Relaxed point defects in ZrN2Zn2O (P63mc)

Each is one defect in a periodic cell, named by the atoms that it adds and removes. Nearby atoms may have rearranged, and its site needn't be the most stable one. Unless it was free, the lattice is the bulk crystal's, which may come from another functional.

One interstitial O atom (N36O19Zn36Zr18, charge -2), loosely relaxed in r2SCAN:
109
Lattice="9.7971 0 0 4.8986 8.4846 0 0 0 15.8045" pbc="T T T"
Zr 4.932 2.853 -0.001
Zr 0.028 0.024 0.318
N 3.287 1.902 0.937
N 6.539 1.901 0.94
N 9.818 2.092 0.907
N 4.914 4.716 0.94
N 8.188 4.728 0.938
N 11.44 4.732 0.941
N 6.719 7.459 0.906
N 9.817 7.543 0.94
N 12.91 7.456 0.91
O 0.016 0.01 2.298
Zn 3.304 1.908 2.901
Zn 6.519 1.906 2.905
Zn 4.91 4.694 2.905
Zn 8.178 4.722 2.907
Zn 11.449 4.725 2.908
Zn 9.816 7.554 2.907
Zn 9.815 1.842 2.981
Zn 6.504 7.579 2.979
Zn 13.123 7.578 2.98
O 9.811 3.773 3.647
O 8.174 6.611 3.648
O 4.91 0.942 3.654
O 3.271 3.782 3.653
O 6.551 3.783 3.651
O 11.448 6.61 3.651
O 1.806 1.042 3.776
O 8.02 1.042 3.776
O 4.913 6.425 3.775
Zn 1.666 0.964 5.633
Zn 4.906 0.954 5.568
Zn 8.154 0.964 5.633
Zn 3.278 3.773 5.567
Zn 6.538 3.775 5.565
Zn 9.806 3.77 5.563
Zn 4.911 6.582 5.631
Zn 8.168 6.609 5.563
Zn 11.445 6.609 5.566
N 8.177 4.725 6.53
N 11.447 4.724 6.527
N 9.812 7.556 6.529
N 3.299 1.908 6.572
N 6.529 1.909 6.574
N 9.813 1.905 6.56
N 4.915 4.704 6.572
N 6.553 7.551 6.56
N 13.074 7.551 6.561
Zr 4.885 2.815 7.943
Zr 8.149 2.813 7.938
Zr 11.422 2.818 7.938
Zr 6.516 5.638 7.937
Zr 9.786 5.64 7.916
Zr 13.045 5.633 7.934
Zr 8.157 8.472 7.937
Zr 11.409 8.467 7.935
Zr 14.682 8.47 7.932
N 1.638 0.944 8.892
N 4.904 0.937 8.898
N 8.167 0.941 8.892
N 3.264 3.774 8.9
N 6.542 3.774 8.897
N 9.801 3.777 8.885
N 4.9 6.599 8.892
N 8.174 6.595 8.884
N 11.43 6.596 8.887
Zn 1.627 0.938 10.867
Zn 4.898 0.941 10.868
Zn 8.169 0.939 10.868
Zn 3.266 3.768 10.87
Zn 6.528 3.767 10.868
Zn 9.794 3.76 10.863
Zn 4.898 6.602 10.867
Zn 8.154 6.599 10.862
Zn 11.436 6.6 10.863
O 3.261 1.881 11.545
O 6.537 1.882 11.543
O 4.899 4.718 11.545
O 8.163 4.712 11.52
O 11.429 4.712 11.522
O 9.796 7.539 11.521
O 9.799 1.88 11.562
O 6.528 7.544 11.561
O 13.068 7.543 11.559
Zn 9.809 1.835 13.513
Zn 3.278 1.892 13.478
Zn 6.54 1.89 13.477
Zn 4.906 4.718 13.478
Zn 8.178 4.721 13.451
Zn 11.425 4.718 13.454
Zn 9.799 7.534 13.453
Zn 6.495 7.575 13.511
Zn 13.11 7.568 13.507
N 9.795 3.78 14.343
N 8.175 6.589 14.345
N 11.42 6.59 14.346
N 1.635 0.941 14.439
N 4.906 0.943 14.352
N 8.174 0.938 14.426
N 3.272 3.771 14.353
N 6.526 3.766 14.35
N 4.901 6.604 14.426
Zr 3.305 0.015 15.77
Zr 6.561 0.017 15.767
Zr 1.657 2.865 15.77
Zr 8.203 2.859 15.77
Zr 3.287 5.683 15.768
Zr 6.574 5.681 15.77
Zr 9.833 5.683 15.801

One interstitial O atom (N36O19Zn36Zr18, charge -1, atomic moments summing to 0.8 μB), loosely relaxed in r2SCAN:
109
Lattice="9.7971 0 0 4.8986 8.4846 0 0 0 15.8045" pbc="T T T"
Zr 4.957 2.869 0.014
Zr 9.85 5.701 0.012
Zr 0.053 0.038 0.185
N 3.306 1.914 0.945
N 9.839 2.062 0.918
N 8.204 4.739 0.949
N 6.708 7.498 0.915
N 6.564 1.909 0.958
N 4.932 4.737 0.956
N 11.464 4.741 0.952
N 12.957 7.489 0.962
N 9.836 7.566 0.952
O 14.603 8.421 2.214
Zn 3.269 1.887 2.914
Zn 6.501 1.9 2.929
Zn 4.897 4.679 2.928
Zn 8.165 4.714 2.922
Zn 11.429 4.698 2.924
Zn 9.786 7.549 2.923
Zn 9.757 1.828 2.961
Zn 6.465 7.536 2.962
Zn 13.065 7.542 3.033
O 9.793 3.755 3.643
O 8.147 6.605 3.642
O 4.882 0.938 3.652
O 1.71 0.986 3.701
O 3.254 3.758 3.651
O 6.54 3.775 3.654
O 11.423 6.594 3.654
O 8.016 1.005 3.769
O 4.88 6.435 3.772
Zn 1.645 0.948 5.592
Zn 4.902 0.948 5.571
Zn 8.151 0.956 5.637
Zn 3.274 3.769 5.57
Zn 6.535 3.772 5.572
Zn 9.8 3.766 5.564
Zn 4.905 6.576 5.638
Zn 8.163 6.602 5.564
Zn 11.436 6.601 5.578
N 3.278 1.893 6.541
N 9.81 1.896 6.541
N 8.173 4.72 6.523
N 11.442 4.718 6.521
N 6.545 7.548 6.543
N 9.806 7.55 6.523
N 6.525 1.902 6.565
N 4.909 4.699 6.565
N 13.068 7.543 6.556
Zr 4.877 2.808 7.936
Zr 8.15 2.809 7.936
Zr 11.413 2.809 7.929
Zr 6.515 5.635 7.936
Zr 9.78 5.632 7.917
Zr 13.037 5.627 7.938
Zr 8.147 8.466 7.929
Zr 11.404 8.461 7.937
Zr 14.68 8.467 7.931
N 1.635 0.939 8.888
N 4.894 0.932 8.893
N 8.162 0.936 8.889
N 3.257 3.764 8.895
N 6.534 3.766 8.891
N 9.799 3.77 8.884
N 4.896 6.594 8.887
N 8.17 6.593 8.881
N 11.423 6.59 8.887
Zn 1.637 0.946 10.861
Zn 4.904 0.947 10.862
Zn 8.173 0.943 10.861
Zn 3.27 3.775 10.863
Zn 6.536 3.774 10.86
Zn 9.805 3.768 10.858
Zn 4.903 6.607 10.859
Zn 8.166 6.608 10.856
Zn 11.438 6.605 10.858
O 6.543 1.889 11.549
O 4.906 4.723 11.549
O 8.172 4.72 11.528
O 11.438 4.72 11.542
O 9.806 7.548 11.54
O 3.271 1.89 11.554
O 9.805 1.886 11.561
O 6.535 7.549 11.557
O 13.072 7.547 11.559
Zn 3.297 1.906 13.479
Zn 6.563 1.908 13.474
Zn 9.827 1.863 13.497
Zn 4.931 4.731 13.474
Zn 8.202 4.736 13.452
Zn 11.442 4.731 13.466
Zn 9.819 7.546 13.464
Zn 6.526 7.581 13.493
Zn 13.117 7.575 13.493
N 8.194 0.945 14.433
N 1.655 0.954 14.433
N 4.932 0.96 14.377
N 3.296 3.792 14.382
N 6.551 3.783 14.376
N 9.816 3.793 14.367
N 4.917 6.623 14.432
N 8.193 6.605 14.363
N 11.45 6.611 14.388
Zr 3.321 0.031 15.779
Zr 6.557 0.052 15.768
Zr 1.678 2.87 15.782
Zr 8.227 2.876 15.774
Zr 3.316 5.668 15.77
Zr 6.6 5.698 15.773

One interstitial N atom (N37O18Zn36Zr18, charge +1), loosely relaxed in r2SCAN:
109
Lattice="9.7971 0 0 4.8986 8.4846 0 0 0 15.8045" pbc="T T T"
Zr 3.288 0.039 0
Zr 6.557 0.042 0.004
Zr 6.556 5.717 0.038
Zr 9.819 5.708 0.038
Zr 13.085 5.72 0.032
Zr 4.922 2.855 0.072
N 3.22 1.932 0.947
N 9.811 2.042 0.947
N 8.165 4.714 0.931
N 11.443 4.72 0.931
N 6.592 1.931 0.952
N 4.906 4.734 0.976
N 6.566 7.568 0.958
N 9.804 7.576 0.969
N 13.032 7.559 0.966
N 9.789 1.149 1.794
Zn 3.289 1.91 2.937
Zn 6.523 1.904 2.94
Zn 8.167 4.705 2.914
Zn 11.438 4.705 2.912
Zn 4.912 4.738 2.961
Zn 6.564 7.549 2.951
Zn 9.807 7.549 2.958
Zn 13.048 7.542 2.955
O 4.902 0.953 3.638
O 3.272 3.788 3.639
O 6.54 3.782 3.644
O 4.909 6.631 3.639
O 8.182 6.58 3.639
O 11.425 6.577 3.642
O 1.767 0.905 3.74
O 8.035 0.896 3.749
Zn 9.799 1.849 3.653
O 9.801 3.798 3.667
Zn 4.9 0.942 5.568
Zn 3.273 3.776 5.568
Zn 6.531 3.774 5.572
Zn 9.801 3.849 5.608
Zn 4.9 6.598 5.569
Zn 8.172 6.597 5.567
Zn 11.426 6.598 5.569
Zn 1.724 0.897 5.652
Zn 8.076 0.897 5.658
N 9.806 1.886 6.445
N 3.292 1.901 6.533
N 6.517 1.902 6.54
N 4.906 4.722 6.512
N 8.167 4.725 6.521
N 11.444 4.724 6.516
N 6.545 7.526 6.532
N 9.804 7.549 6.518
N 13.066 7.524 6.536
Zr 4.871 2.802 7.918
Zr 8.137 2.811 7.913
Zr 11.417 2.812 7.907
Zr 6.51 5.635 7.91
Zr 9.778 5.635 7.927
Zr 13.035 5.628 7.913
Zr 8.15 8.458 7.935
Zr 11.395 8.453 7.935
Zr 14.676 8.455 7.916
N 1.624 0.939 8.859
N 4.893 0.934 8.881
N 8.162 0.935 8.859
N 3.255 3.761 8.874
N 6.53 3.763 8.871
N 9.794 3.757 8.857
N 4.891 6.59 8.872
N 8.163 6.589 8.877
N 11.423 6.589 8.88
Zn 1.626 0.938 10.823
Zn 4.89 0.934 10.836
Zn 8.156 0.937 10.823
Zn 3.265 3.774 10.835
Zn 6.52 3.772 10.834
Zn 9.791 3.764 10.819
Zn 4.891 6.594 10.837
Zn 8.158 6.606 10.835
Zn 11.421 6.604 10.839
O 3.261 1.886 11.526
O 6.524 1.884 11.526
O 9.79 1.882 11.519
O 8.161 4.715 11.524
O 11.422 4.714 11.528
O 6.525 7.54 11.539
O 13.058 7.541 11.542
O 4.895 4.714 11.566
O 9.791 7.542 11.557
Zn 3.307 1.85 13.427
Zn 6.485 1.852 13.428
Zn 9.8 1.85 13.426
Zn 8.194 4.795 13.421
Zn 11.406 4.79 13.426
Zn 4.902 4.738 13.48
Zn 9.798 7.547 13.473
Zn 13.052 7.547 13.455
Zn 6.542 7.55 13.452
N 1.646 0.946 14.38
N 8.144 0.945 14.386
N 4.895 0.956 14.417
N 3.27 3.771 14.4
N 6.531 3.77 14.404
N 9.796 3.769 14.375
N 4.894 6.61 14.429
N 8.159 6.606 14.411
N 11.426 6.606 14.41
Zr 1.735 2.933 15.617
Zr 8.091 2.931 15.61
Zr 0.017 0.005 15.765

One interstitial N atom (N37O18Zn36Zr18, charge +3), loosely relaxed in r2SCAN:
109
Lattice="9.7971 0 0 4.8986 8.4846 0 0 0 15.8045" pbc="T T T"
Zr 3.274 0.029 0.043
Zr 6.553 0.029 0.04
Zr 9.811 5.682 0.041
Zr 4.909 2.833 0.098
Zr 6.563 5.684 0.093
Zr 13.056 5.68 0.09
N 6.487 7.585 0.947
N 13.11 7.582 0.948
N 3.207 1.923 0.956
N 6.597 1.924 0.951
N 4.9 4.727 0.984
N 8.173 4.668 0.951
N 11.425 4.671 0.953
N 9.799 7.559 0.974
N 9.803 2.026 1.206
N 9.8 1.15 1.935
Zn 3.292 1.916 2.958
Zn 6.527 1.913 2.954
Zn 4.913 4.738 2.985
Zn 8.17 4.702 2.956
Zn 11.44 4.699 2.957
Zn 6.551 7.549 2.961
Zn 9.807 7.548 2.973
Zn 13.062 7.538 2.963
O 4.908 0.954 3.628
O 3.28 3.787 3.637
O 6.538 3.782 3.637
O 4.909 6.631 3.63
O 8.172 6.593 3.628
O 11.436 6.59 3.628
O 1.727 0.931 3.706
O 8.086 0.923 3.706
O 9.803 3.799 3.663
Zn 9.803 1.873 4.07
Zn 1.804 0.859 5.648
Zn 4.901 0.943 5.565
Zn 8.003 0.86 5.649
Zn 3.282 3.787 5.568
Zn 6.524 3.785 5.567
Zn 9.8 3.964 5.612
Zn 4.901 6.597 5.562
Zn 8.175 6.61 5.567
Zn 11.426 6.608 5.565
N 9.809 1.899 6.313
N 3.303 1.908 6.518
N 6.511 1.909 6.518
N 4.907 4.729 6.504
N 8.156 4.743 6.512
N 11.454 4.743 6.511
N 6.547 7.527 6.517
N 13.065 7.526 6.515
N 9.806 7.557 6.517
Zr 4.878 2.812 7.902
Zr 8.125 2.825 7.883
Zr 11.423 2.822 7.874
Zr 6.511 5.643 7.897
Zr 9.775 5.649 7.935
Zr 13.041 5.643 7.898
Zr 4.877 8.449 7.888
Zr 8.153 8.463 7.944
Zr 11.399 8.464 7.94
N 1.613 0.953 8.828
N 8.175 0.952 8.83
N 9.794 3.752 8.828
N 4.894 0.944 8.879
N 3.248 3.765 8.851
N 6.538 3.767 8.856
N 4.895 6.609 8.858
N 8.159 6.596 8.875
N 11.425 6.596 8.875
Zn 1.622 0.947 10.785
Zn 4.892 0.933 10.825
Zn 8.163 0.944 10.788
Zn 3.265 3.772 10.808
Zn 6.528 3.771 10.813
Zn 9.79 3.762 10.786
Zn 4.895 6.594 10.814
Zn 8.168 6.602 10.819
Zn 11.415 6.599 10.82
O 3.256 1.883 11.527
O 6.532 1.882 11.53
O 9.792 1.884 11.502
O 8.166 4.714 11.528
O 11.421 4.71 11.524
O 6.53 7.549 11.526
O 13.057 7.545 11.526
O 4.898 4.712 11.56
O 9.793 7.541 11.571
Zn 3.324 1.832 13.412
Zn 6.464 1.831 13.414
Zn 9.798 1.895 13.389
Zn 8.208 4.816 13.411
Zn 11.389 4.806 13.408
Zn 6.638 7.526 13.407
Zn 12.958 7.52 13.407
Zn 4.898 4.717 13.463
Zn 9.797 7.554 13.477
N 1.603 0.962 14.415
N 4.891 0.954 14.443
N 8.177 0.953 14.419
N 3.27 3.775 14.407
N 6.523 3.775 14.424
N 9.796 3.754 14.401
N 4.894 6.592 14.412
N 8.162 6.605 14.441
N 11.425 6.6 14.44
Zr 4.912 8.324 15.526
Zr 1.786 2.941 15.573
Zr 8.042 2.94 15.56

One interstitial N atom (N37O18Zn36Zr18, charge -1), loosely relaxed in r2SCAN:
109
Lattice="9.7971 0 0 4.8986 8.4846 0 0 0 15.8045" pbc="T T T"
Zr 6.611 5.707 0.004
Zr 6.598 0.043 0.063
Zr 0.061 0.082 0.076
Zr 8.264 2.846 0.074
N 3.336 1.919 0.909
N 10.137 2.082 0.88
N 11.495 4.755 0.908
N 6.456 1.895 0.988
N 8.227 4.742 0.978
N 4.966 4.752 0.952
N 13.036 7.473 0.989
N 6.586 7.581 0.978
N 9.829 7.559 0.962
N 9.103 1.487 1.522
Zn 3.209 1.895 2.862
Zn 6.466 1.853 2.942
Zn 4.893 4.713 2.91
Zn 8.153 4.701 2.937
Zn 11.406 4.666 2.862
Zn 6.511 7.545 2.938
Zn 9.775 7.535 2.929
Zn 12.999 7.508 2.943
Zn 9.633 1.795 3.364
O 3.253 3.766 3.632
O 1.605 0.942 3.677
O 4.809 0.93 3.657
O 6.518 3.757 3.657
O 9.779 3.753 3.677
O 11.37 6.534 3.656
O 4.876 6.599 3.655
O 8.138 6.589 3.658
O 7.933 0.813 3.829
Zn 1.649 0.931 5.595
Zn 4.872 0.936 5.569
Zn 3.257 3.768 5.553
Zn 6.515 3.765 5.573
Zn 9.791 3.803 5.595
Zn 4.883 6.594 5.571
Zn 8.154 6.597 5.574
Zn 11.407 6.587 5.568
Zn 8.08 0.904 5.698
N 3.254 1.892 6.53
N 9.777 1.883 6.513
N 4.89 4.715 6.521
N 8.152 4.716 6.528
N 11.425 4.711 6.53
N 6.521 7.541 6.526
N 9.789 7.544 6.532
N 6.492 1.898 6.561
N 13.049 7.513 6.558
Zr 4.861 2.799 7.921
Zr 8.122 2.804 7.934
Zr 11.395 2.803 7.921
Zr 6.491 5.629 7.918
Zr 9.755 5.629 7.928
Zr 13.024 5.634 7.918
Zr 11.382 8.45 7.945
Zr 8.122 8.455 7.927
Zr 14.656 8.452 7.931
N 1.608 0.93 8.877
N 4.87 0.928 8.885
N 8.142 0.931 8.885
N 3.239 3.757 8.872
N 6.507 3.763 8.883
N 9.774 3.758 8.878
N 4.879 6.584 8.883
N 8.141 6.587 8.88
N 11.403 6.582 8.886
Zn 3.29 3.775 10.847
Zn 1.645 0.937 10.858
Zn 4.925 0.931 10.858
Zn 8.177 0.941 10.86
Zn 6.548 3.764 10.86
Zn 9.805 3.771 10.859
Zn 4.908 6.602 10.86
Zn 8.171 6.594 10.86
Zn 11.439 6.614 10.859
O 3.289 1.885 11.501
O 9.809 1.884 11.537
O 4.924 4.719 11.54
O 8.173 4.714 11.538
O 11.449 4.722 11.502
O 6.542 7.538 11.536
O 9.804 7.539 11.545
O 6.551 1.882 11.558
O 13.076 7.548 11.557
Zn 3.361 1.89 13.422
Zn 11.483 4.788 13.422
Zn 6.599 1.899 13.497
Zn 9.836 1.903 13.471
Zn 4.969 4.749 13.473
Zn 8.21 4.727 13.478
Zn 6.57 7.567 13.477
Zn 9.839 7.561 13.481
Zn 13.115 7.583 13.496
N 1.709 0.95 14.331
N 3.339 3.806 14.311
N 9.847 3.823 14.328
N 4.951 0.952 14.379
N 8.223 0.969 14.448
N 6.595 3.784 14.415
N 4.949 6.638 14.415
N 8.198 6.611 14.398
N 11.47 6.63 14.38
Zr 1.739 2.893 15.603
Zr 3.335 0.065 15.791
Zr 4.98 2.882 15.777
Zr 3.345 5.705 15.781
Zr 9.883 5.689 15.792

One interstitial N atom (N37O18Zn36Zr18, charge -3), loosely relaxed in r2SCAN:
109
Lattice="9.7971 0 0 4.8986 8.4846 0 0 0 15.8045" pbc="T T T"
Zr 3.286 0.018 0.036
Zr 6.564 0.021 0.039
Zr 1.652 2.846 0.036
Zr 8.189 2.844 0.035
Zr 3.293 5.686 0.038
Zr 6.553 5.683 0.037
Zr 9.819 5.679 0.049
Zr 0.018 0.018 0.052
N 3.291 1.902 0.935
N 6.518 1.903 0.933
N 4.905 4.696 0.93
N 9.803 1.894 0.98
N 8.167 4.716 0.987
N 11.438 4.719 0.987
N 6.54 7.546 0.983
N 9.805 7.549 0.988
N 13.064 7.544 0.989
Zn 3.348 1.934 2.914
Zn 6.463 1.943 2.907
Zn 4.916 4.625 2.905
Zn 9.804 1.846 3.013
Zn 8.18 4.723 2.979
Zn 11.449 4.726 2.981
Zn 6.5 7.573 3.019
Zn 9.816 7.552 2.981
Zn 13.133 7.58 3.033
O 1.75 1.016 3.473
O 8.057 1.025 3.464
O 4.919 6.464 3.462
O 3.275 3.779 3.649
O 6.551 3.781 3.649
O 9.812 3.776 3.645
O 8.175 6.61 3.644
O 11.45 6.611 3.648
O 4.909 0.947 3.65
N 14.679 8.471 5.38
Zn 1.668 0.982 5.464
Zn 8.101 0.975 5.453
Zn 4.912 6.525 5.452
Zn 4.897 0.922 5.618
Zn 3.252 3.778 5.617
Zn 6.546 3.779 5.614
Zn 9.813 3.835 5.602
Zn 8.226 6.581 5.602
Zn 11.379 6.572 5.605
N 3.248 1.876 6.47
N 6.56 1.877 6.466
N 4.906 4.743 6.464
N 8.179 4.722 6.537
N 11.43 4.722 6.532
N 9.803 7.535 6.531
N 9.806 2.184 6.726
N 6.791 7.391 6.729
N 12.797 7.39 6.75
Zr 14.681 8.467 7.489
Zr 4.882 2.815 7.933
Zr 8.196 2.802 7.954
Zr 11.377 2.801 7.981
Zr 9.782 5.64 7.974
Zr 6.526 5.691 7.958
Zr 13.034 5.688 7.965
Zr 8.115 8.443 7.974
Zr 11.448 8.438 7.973
N 8.194 0.919 8.841
N 4.892 6.631 8.842
N 1.592 0.916 8.853
N 4.89 0.97 8.907
N 3.293 3.748 8.908
N 6.493 3.744 8.895
N 9.79 3.808 8.987
N 8.196 6.569 8.987
N 11.388 6.572 8.996
Zn 1.597 0.92 10.785
Zn 4.883 0.936 10.841
Zn 8.174 0.92 10.775
Zn 3.255 3.759 10.841
Zn 6.508 3.755 10.83
Zn 4.884 6.614 10.775
Zn 9.781 3.765 10.907
Zn 8.153 6.585 10.907
Zn 11.404 6.583 10.914
O 3.237 1.867 11.576
O 6.537 1.865 11.571
O 9.785 1.861 11.589
O 4.886 4.725 11.572
O 8.135 4.695 11.613
O 11.429 4.694 11.622
O 6.505 7.54 11.588
O 9.781 7.549 11.623
O 13.063 7.541 11.586
Zn 3.248 1.874 13.479
Zn 6.544 1.875 13.474
Zn 9.794 1.871 13.492
Zn 4.897 4.728 13.475
Zn 8.16 4.711 13.512
Zn 11.429 4.71 13.52
Zn 6.519 7.544 13.491
Zn 9.795 7.542 13.521
Zn 13.071 7.544 13.49
N 1.622 0.932 14.446
N 4.89 0.93 14.422
N 8.159 0.933 14.442
N 3.253 3.765 14.422
N 6.532 3.767 14.414
N 9.789 3.76 14.449
N 4.892 6.594 14.442
N 8.154 6.592 14.448
N 11.424 6.593 14.453
Zr 4.924 2.849 15.763

One interstitial N atom (N37O18Zn36Zr18, charge +2, atomic moments summing to 0.7 μB), loosely relaxed in r2SCAN:
109
Lattice="9.7971 0 0 4.8986 8.4846 0 0 0 15.8045" pbc="T T T"
Zr 3.284 0.038 0.023
Zr 6.547 0.037 0.022
Zr 9.814 5.692 0.038
Zr 4.914 2.84 0.087
Zr 6.557 5.704 0.062
Zr 13.071 5.704 0.058
N 8.166 4.691 0.939
N 11.435 4.694 0.94
N 3.213 1.93 0.954
N 6.594 1.93 0.952
N 9.803 2.051 1.049
N 4.902 4.73 0.977
N 6.531 7.573 0.956
N 9.799 7.566 0.974
N 13.066 7.57 0.957
N 9.798 1.169 1.843
Zn 6.522 1.904 2.949
Zn 8.168 4.698 2.934
Zn 11.439 4.697 2.934
Zn 3.29 1.911 2.952
Zn 4.913 4.733 2.97
Zn 6.56 7.545 2.961
Zn 9.805 7.545 2.97
Zn 13.058 7.532 2.961
O 4.904 0.95 3.636
O 3.276 3.786 3.639
O 6.539 3.778 3.64
O 4.911 6.626 3.635
O 8.177 6.58 3.635
O 11.43 6.579 3.634
O 1.75 0.911 3.728
O 8.056 0.9 3.728
O 9.802 3.796 3.668
Zn 9.799 1.85 3.826
Zn 4.9 0.942 5.569
Zn 3.276 3.779 5.569
Zn 6.527 3.777 5.57
Zn 9.799 3.891 5.614
Zn 4.901 6.595 5.567
Zn 8.173 6.6 5.569
Zn 11.427 6.6 5.567
Zn 1.749 0.882 5.655
Zn 8.055 0.884 5.657
N 9.807 1.891 6.386
N 3.296 1.902 6.527
N 6.516 1.903 6.528
N 4.906 4.723 6.509
N 8.16 4.731 6.517
N 11.449 4.73 6.516
N 6.545 7.524 6.525
N 13.067 7.524 6.523
N 9.806 7.551 6.517
Zr 4.878 2.805 7.909
Zr 8.132 2.815 7.898
Zr 11.416 2.813 7.891
Zr 6.512 5.638 7.904
Zr 9.775 5.639 7.928
Zr 13.04 5.639 7.905
Zr 8.15 8.458 7.936
Zr 11.402 8.459 7.933
Zr 14.673 8.452 7.901
N 1.618 0.943 8.845
N 8.17 0.943 8.847
N 9.794 3.754 8.844
N 4.894 0.935 8.878
N 3.252 3.762 8.862
N 6.535 3.764 8.866
N 4.895 6.598 8.866
N 8.162 6.591 8.877
N 11.423 6.592 8.875
Zn 1.627 0.943 10.802
Zn 4.893 0.935 10.828
Zn 8.163 0.942 10.804
Zn 3.266 3.774 10.821
Zn 6.525 3.773 10.826
Zn 9.793 3.766 10.802
Zn 4.895 6.595 10.825
Zn 8.166 6.606 10.827
Zn 11.422 6.605 10.827
O 3.26 1.885 11.527
O 6.53 1.884 11.53
O 9.794 1.885 11.512
O 8.165 4.716 11.526
O 11.424 4.715 11.524
O 6.529 7.546 11.533
O 13.061 7.545 11.536
O 4.897 4.716 11.568
O 9.795 7.543 11.563
Zn 3.311 1.837 13.42
Zn 6.476 1.839 13.422
Zn 9.797 1.879 13.409
Zn 8.203 4.813 13.414
Zn 11.394 4.805 13.414
Zn 6.583 7.549 13.431
Zn 13.009 7.546 13.434
Zn 4.897 4.733 13.476
Zn 9.797 7.551 13.474
N 1.618 0.956 14.402
N 4.891 0.956 14.429
N 8.162 0.952 14.409
N 3.268 3.776 14.404
N 6.524 3.776 14.415
N 9.795 3.77 14.384
N 4.893 6.62 14.435
N 8.158 6.611 14.427
N 11.426 6.607 14.426
Zr 1.762 2.937 15.59
Zr 8.064 2.939 15.578
Zr 4.917 8.4 15.665

One interstitial N atom (N37O18Zn36Zr18, charge -2, atomic moments summing to 0.8 μB), loosely relaxed in r2SCAN:
109
Lattice="9.7971 0 0 4.8986 8.4846 0 0 0 15.8045" pbc="T T T"
Zr 0.014 0.018 0.036
Zr 3.288 0.019 0.033
Zr 6.558 0.019 0.024
Zr 1.656 2.847 0.035
Zr 8.182 2.842 0.028
Zr 3.288 5.678 0.024
Zr 6.55 5.674 0.026
Zr 9.819 5.677 0.041
N 6.516 1.896 0.937
N 4.9 4.696 0.932
N 3.278 1.893 0.972
N 9.804 1.893 0.977
N 8.166 4.714 0.984
N 11.436 4.718 0.986
N 6.539 7.546 0.972
N 9.805 7.548 0.986
N 13.062 7.542 0.973
Zn 6.445 1.917 2.906
Zn 4.89 4.613 2.9
Zn 3.278 1.892 2.956
Zn 9.785 1.865 2.985
Zn 8.169 4.716 2.972
Zn 11.44 4.724 2.973
Zn 6.511 7.541 2.979
Zn 9.811 7.547 2.972
Zn 13.11 7.567 2.99
O 8.059 1.011 3.485
O 4.91 6.467 3.466
O 1.67 0.963 3.598
O 6.536 3.769 3.647
O 4.881 0.938 3.666
O 3.255 3.759 3.661
O 9.805 3.774 3.653
O 8.172 6.603 3.652
O 11.446 6.609 3.656
Zn 4.902 6.443 5.434
Zn 8.042 1.001 5.454
N 14.515 8.358 5.495
Zn 1.619 0.929 5.556
Zn 4.881 0.927 5.623
Zn 3.243 3.763 5.616
Zn 6.562 3.782 5.596
Zn 9.833 3.836 5.601
Zn 8.24 6.601 5.6
Zn 11.383 6.58 5.602
N 3.267 1.891 6.514
N 6.559 1.894 6.484
N 4.919 4.737 6.476
N 8.193 4.734 6.53
N 11.447 4.737 6.544
N 9.82 7.548 6.547
N 9.867 2.138 6.675
N 12.825 7.422 6.718
N 6.793 7.487 6.675
Zr 14.673 8.464 7.614
Zr 4.9 2.83 7.919
Zr 8.213 2.821 7.933
Zr 6.553 5.695 7.928
Zr 11.403 2.805 7.989
Zr 9.799 5.655 7.958
Zr 13.04 5.666 7.97
Zr 8.132 8.472 7.996
Zr 11.431 8.46 7.984
N 8.199 0.941 8.842
N 4.913 6.629 8.833
N 1.61 0.933 8.889
N 4.914 0.994 8.913
N 3.315 3.764 8.909
N 6.532 3.774 8.869
N 9.804 3.809 8.962
N 8.198 6.585 8.962
N 11.415 6.589 8.973
Zn 1.605 0.927 10.825
Zn 8.179 0.933 10.788
Zn 6.527 3.767 10.816
Zn 4.898 6.614 10.781
Zn 4.895 0.948 10.857
Zn 3.271 3.764 10.853
Zn 9.791 3.77 10.893
Zn 8.161 6.591 10.894
Zn 11.419 6.59 10.906
O 3.251 1.876 11.574
O 6.546 1.883 11.56
O 9.787 1.875 11.584
O 4.904 4.728 11.559
O 8.151 4.704 11.593
O 11.438 4.701 11.6
O 6.516 7.537 11.582
O 13.074 7.547 11.57
O 9.792 7.552 11.6
Zn 3.249 1.875 13.481
Zn 6.54 1.881 13.469
Zn 9.793 1.876 13.492
Zn 4.9 4.721 13.468
Zn 8.16 4.708 13.498
Zn 11.429 4.707 13.505
Zn 6.522 7.54 13.49
Zn 9.793 7.541 13.505
Zn 13.07 7.543 13.48
N 1.622 0.932 14.442
N 4.888 0.931 14.419
N 8.156 0.933 14.432
N 3.254 3.761 14.418
N 6.529 3.764 14.414
N 9.789 3.761 14.445
N 4.89 6.59 14.434
N 8.156 6.59 14.442
N 11.423 6.591 14.438
Zr 4.914 2.842 15.777
